Relaxed structures from a DFT study of the aqueous cleavage of the Zr-N bond of ZrF3-NHZr(OH)3 (a cluster model of the oxidised surface of a nitride of Zr) by H2O2 (keeping its O-O bond); 3 further explicit waters

They can include metastable forms and fragments. Learned potentials proposed many of the starting structures.

The reactants' complex (3 F, 12 H, 1 N, 8 O and 2 Zr atoms, singlet), relaxed in B3LYP-D4 in a continuum of water:
26
pbc="F F F"
O 1.321 -1.948 -1.118
Zr 1.028 0.035 -1.429
O 0.752 2.297 -1.184
O 2.436 0.478 -2.74
N 1.055 0.37 0.753
Zr -0.945 0.855 1.847
F 0.108 1.98 3.087
F -0.624 -0.936 2.777
F -2.681 1.038 2.817
O -0.654 -2.977 0.31
O -0.05 -3.247 1.591
O -0.85 -0.112 -2.101
O -1.304 2.289 0.441
O -1.917 -0.552 0.344
H 2.164 -2.402 -0.973
H 0.641 2.819 -1.994
H 3.209 1.052 -2.638
H 1.685 1.151 0.965
H 0.123 -2.64 -0.238
H -0.231 -2.413 2.093
H -0.055 2.462 -0.603
H -1.218 0.326 -2.883
H 1.462 -0.448 1.217
H -2.09 2.31 -0.125
H -1.773 -0.299 -0.604
H -1.592 -1.489 0.387

The products' complex (3 F, 12 H, 1 N, 8 O and 2 Zr atoms, singlet), relaxed in B3LYP-D4 in a continuum of water:
26
pbc="F F F"
O 1.088 -1.987 -0.284
Zr 1.548 -0.303 -1.258
O 0.367 1.413 -0.595
O 2.994 0.51 -0.145
N -0.477 -0.469 -2.485
Zr -2.024 -0.055 1.958
F -3.649 -1.207 2.049
F -0.095 -0.017 2.558
F -2.529 0.746 3.738
O -2.034 0.768 0.058
O -2.473 1.729 1.104
O -1.237 -1.952 0.975
O 1.428 2.083 1.766
O 2.52 -0.66 -2.919
H 1.33 -2.881 -0.569
H 0.743 1.833 0.228
H 2.837 1.087 0.622
H -0.602 0.296 -3.155
H -0.486 -1.336 -3.03
H 0.909 1.384 2.223
H -0.35 -1.974 0.503
H -1.855 -2.456 0.424
H -0.61 1.21 -0.369
H 1.234 2.908 2.236
H 2.742 -0.189 -3.734
H -1.318 -0.482 -1.9

An intermediate (3 F, 12 H, 1 N, 8 O and 2 Zr atoms, singlet), relaxed in B3LYP-D4 in a continuum of water:
26
pbc="F F F"
O 0.655 -1.18 -2.102
Zr -0.008 0.905 -1.543
O 1.827 1.208 -0.772
O -0.771 2.57 -0.635
N -1.273 -0.272 -0.179
Zr -0.824 -0.195 2.113
F -0.218 -2.145 1.84
F -2.565 -1.06 2.594
F -0.159 -0.086 3.996
O -0.666 2.035 1.875
O -2.011 1.52 2.148
O -0.566 1.249 -3.403
O 1.408 0.059 1.595
O 1.29 -2.874 -0.224
H 0.914 -1.862 -1.4
H 2.268 2.071 -0.772
H 1.926 -0.762 1.609
H -2.238 0.067 -0.262
H -1.591 3.014 -0.897
H 0.721 -2.668 0.557
H 1.097 -3.796 -0.451
H -0.171 1.837 -4.063
H -1.301 -1.259 -0.452
H 1.676 0.54 0.761
H -0.712 2.345 0.896
H 1.29 -1.263 -2.831

An intermediate (3 F, 12 H, 1 N, 8 O and 2 Zr atoms, singlet), relaxed in B3LYP-D4 in a continuum of water:
26
pbc="F F F"
O 0.658 -1.332 -2.291
Zr 0.167 0.683 -1.551
O 1.946 0.8 -0.69
O -0.617 2.451 -0.549
N -1.234 -0.308 -0.224
Zr -0.892 -0.17 2.118
F 0.063 -1.973 1.695
F -2.498 -1.352 2.465
F -0.413 -0.135 4.068
O -0.984 1.92 1.852
O -2.325 1.327 2.035
O -0.161 1.396 -3.347
O 1.38 0.422 1.912
O 1.317 -2.944 -0.398
H 0.064 -1.781 -2.915
H 2.77 1.19 -1.016
H 1.702 0.552 0.98
H -2.172 0.083 -0.36
H -1.312 3 -0.943
H 0.877 -2.585 0.415
H 2.269 -2.906 -0.217
H -0.984 1.414 -3.859
H -1.307 -1.306 -0.442
H 1.573 1.261 2.361
H -0.825 2.304 0.483
H 0.939 -2.012 -1.58

An intermediate (3 F, 12 H, 1 N, 8 O and 2 Zr atoms, singlet), relaxed in B3LYP-D4 in a continuum of water:
26
pbc="F F F"
O 0.067 -1.658 -2.023
Zr -0.329 0.279 -1.625
O 1.575 0.843 -1.266
O -0.815 2.344 -0.732
N -1.596 -0.287 0.082
Zr -0.76 -0.053 2.238
F -0.815 -2.059 2.234
F -0.033 -0.038 4.106
F -2.586 0.451 2.8
O 2.362 0.189 1.145
O 1.296 -0.712 1.456
O -1.369 0.819 -3.207
O -0.074 1.807 1.72
O 1.609 -2.705 -0.102
H -0.512 -2.304 -2.453
H 1.916 1.711 -1.533
H -0.585 2.299 0.25
H -2.446 0.287 0.042
H -1.725 2.673 -0.797
H 1.456 -1.543 0.869
H 2.519 -2.777 -0.428
H -1.305 1.621 -3.746
H -1.913 -1.256 -0.021
H 0.882 1.96 1.656
H 2.112 0.499 0.217
H 1.068 -2.389 -0.879

A reactant or product on its own (3 F, 1 H, 2 O and 1 Zr atoms, singlet), relaxed in B3LYP-D4 in a continuum of water:
7
pbc="F F F"
O 1.329 0.71 0.549
O 0.871 0.932 -0.832
Zr -0.462 -0.473 -0.2
F -1.706 0.118 1.174
F 0.353 -2.203 0.141
F -1.489 -0.624 -1.846
H 1.103 1.541 1.015
